Relaxed structures: Pm-3n Nb3Ge(100) on Fm-3m LiCl(100)

1 cell of Nb3Ge(100) on 2 of LiCl(100), with [001] along [001]; the film is strained by −1.0% and −1.0% in the plane and +0.9% along its normal. The learned potential PET-MAD placed the film on the substrate, for up to three pairs of terminations. DFT then relaxed up to 6 Å on each side of the interface, with the rest of the substrate held and the rest of the film rigid, and the same atoms of each slab alone.

The interface (16 Cl, 5 Ge, 16 Li and 15 Nb atoms), relaxed in r2SCAN+rVV10:
52
Lattice="3.5939 3.5939 0 -3.5939 3.5939 0 0 0 46.08" pbc="T T F"
Cl -3.591 3.591 6.906
Cl 0.003 3.591 6.906
Li -1.794 1.8 7.082
Li 1.8 1.8 7.082
Li -3.585 3.6 9.447
Li 0.009 3.6 9.447
Cl -1.797 5.388 9.513
Cl 1.797 5.388 9.513
Cl 0 0 12.031
Li -1.797 1.797 12.031
Li 1.797 1.797 12.031
Cl 0 3.594 12.031
Li 0 0 14.573
Cl -1.797 1.797 14.573
Cl 1.797 1.797 14.573
Li 0 3.594 14.573
Cl 0 0 17.114
Li -1.797 1.797 17.114
Li 1.797 1.797 17.114
Cl 0 3.594 17.114
Li 0 0 19.655
Cl -1.797 1.797 19.655
Cl 1.797 1.797 19.655
Li 0 3.594 19.655
Li 1.796 1.797 22.102
Cl -0.001 0 22.206
Li -1.798 1.797 22.245
Cl 0 3.594 22.214
Cl 1.796 5.391 24.627
Li 3.591 3.594 24.668
Li -0.003 3.592 25.076
Cl 1.795 1.797 25.194
Nb 0.861 0.862 27.741
Nb 2.727 2.728 27.741
Ge -0.003 3.592 27.848
Nb 1.794 5.389 28.784
Nb 0.889 2.7 30.272
Ge 3.591 3.592 30.277
Nb -0.896 4.484 30.272
Nb 1.794 5.389 31.516
Nb 2.693 2.698 32.814
Ge -0.004 3.592 32.815
Nb -2.7 4.487 32.817
Nb 1.793 5.39 34.124
Ge 3.59 3.59 35.336
Nb 0.895 2.691 35.417
Nb -0.905 4.492 35.415
Nb 1.794 5.385 36.78
Nb 0.858 0.863 37.932
Nb 2.724 2.73 37.921
Ge -0.009 3.592 37.965
Nb 1.789 5.39 39.197

The strained slab of Pm-3n Nb3Ge(100) alone (5 Ge and 15 Nb atoms), relaxed in r2SCAN+rVV10:
20
Lattice="3.5939 3.5939 0 -3.5939 3.5939 0 0 0 25.6" pbc="T T F"
Ge -0.004 3.589 7.055
Nb -2.74 4.446 7.089
Nb -0.862 6.325 7.087
Nb 1.793 5.385 8.086
Nb 0.89 2.695 9.552
Nb -0.898 4.482 9.552
Ge -0.004 7.182 9.595
Nb 1.793 5.385 10.816
Nb 2.693 2.694 12.115
Ge -0.005 3.588 12.116
Nb -2.701 4.483 12.118
Nb 1.792 5.386 13.425
Ge -0.005 7.18 14.637
Nb 0.895 2.687 14.718
Nb -0.906 4.488 14.716
Nb 1.794 5.381 16.081
Nb 0.858 0.859 17.234
Nb 2.723 2.726 17.222
Ge -0.009 3.588 17.267
Nb 1.788 5.386 18.498

The interface (16 Cl, 5 Ge, 16 Li and 15 Nb atoms), relaxed in r2SCAN+rVV10:
52
Lattice="3.5939 3.5939 0 -3.5939 3.5939 0 0 0 44.8" pbc="T T F"
Cl -3.591 3.591 6.603
Cl 0.003 3.591 6.603
Li -1.794 1.8 6.779
Li 1.8 1.8 6.779
Li -3.585 3.6 9.144
Li 0.009 3.6 9.144
Cl -1.797 5.388 9.21
Cl 1.797 5.388 9.21
Cl 0 0 11.729
Li -1.797 1.797 11.729
Li 1.797 1.797 11.729
Cl 0 3.594 11.729
Li 0 0 14.27
Cl -1.797 1.797 14.27
Cl 1.797 1.797 14.27
Li 0 3.594 14.27
Cl 0 0 16.811
Li -1.797 1.797 16.811
Li 1.797 1.797 16.811
Cl 0 3.594 16.811
Li 0 0 19.353
Cl -1.797 1.797 19.353
Cl 1.797 1.797 19.353
Li 0 3.594 19.353
Li -1.799 1.799 21.798
Cl 0 0.002 21.895
Li 1.796 1.799 21.941
Cl 0 3.596 21.912
Li -0.003 0.003 24.431
Cl 1.796 1.8 24.391
Cl -1.797 1.801 24.463
Li 0.001 3.599 24.68
Nb -1.797 1.806 27.038
Ge 0.001 0.011 28.207
Nb 0.876 2.729 28.3
Nb -0.874 4.481 28.299
Nb -1.796 1.808 29.496
Nb 0.898 0.908 30.79
Nb 2.698 2.708 30.79
Ge 0.001 3.605 30.843
Nb -1.795 1.808 32.102
Ge 0.002 0.01 33.387
Nb 0.896 2.709 33.389
Nb -0.894 4.503 33.389
Nb -1.796 1.806 34.702
Ge -0.002 3.602 35.9
Nb 0.9 0.91 35.959
Nb 2.697 2.708 35.956
Nb -1.799 1.81 37.398
Ge 0.001 0.014 38.399
Nb 0.863 2.737 38.405
Nb -0.866 4.468 38.401

The strained slab of Pm-3n Nb3Ge(100) alone (5 Ge and 15 Nb atoms), relaxed in r2SCAN+rVV10:
20
Lattice="3.5939 3.5939 0 -3.5939 3.5939 0 0 0 25.6" pbc="T T F"
Nb -1.797 1.824 7.118
Ge 0.002 0.027 8.294
Nb 0.874 2.748 8.403
Nb -0.87 4.495 8.403
Nb -1.794 1.825 9.543
Nb 0.899 0.924 10.881
Nb 2.7 2.725 10.88
Ge 0.002 3.621 10.943
Nb -1.794 1.824 12.196
Ge 0.004 0.026 13.481
Nb 0.898 2.725 13.483
Nb -0.893 4.519 13.482
Nb -1.795 1.822 14.795
Nb 2.698 2.724 16.05
Ge -0.001 3.618 15.993
Nb 0.901 0.926 16.052
Nb -1.798 1.826 17.491
Ge 0.002 0.031 18.492
Nb 0.864 2.753 18.499
Nb -0.865 4.484 18.494
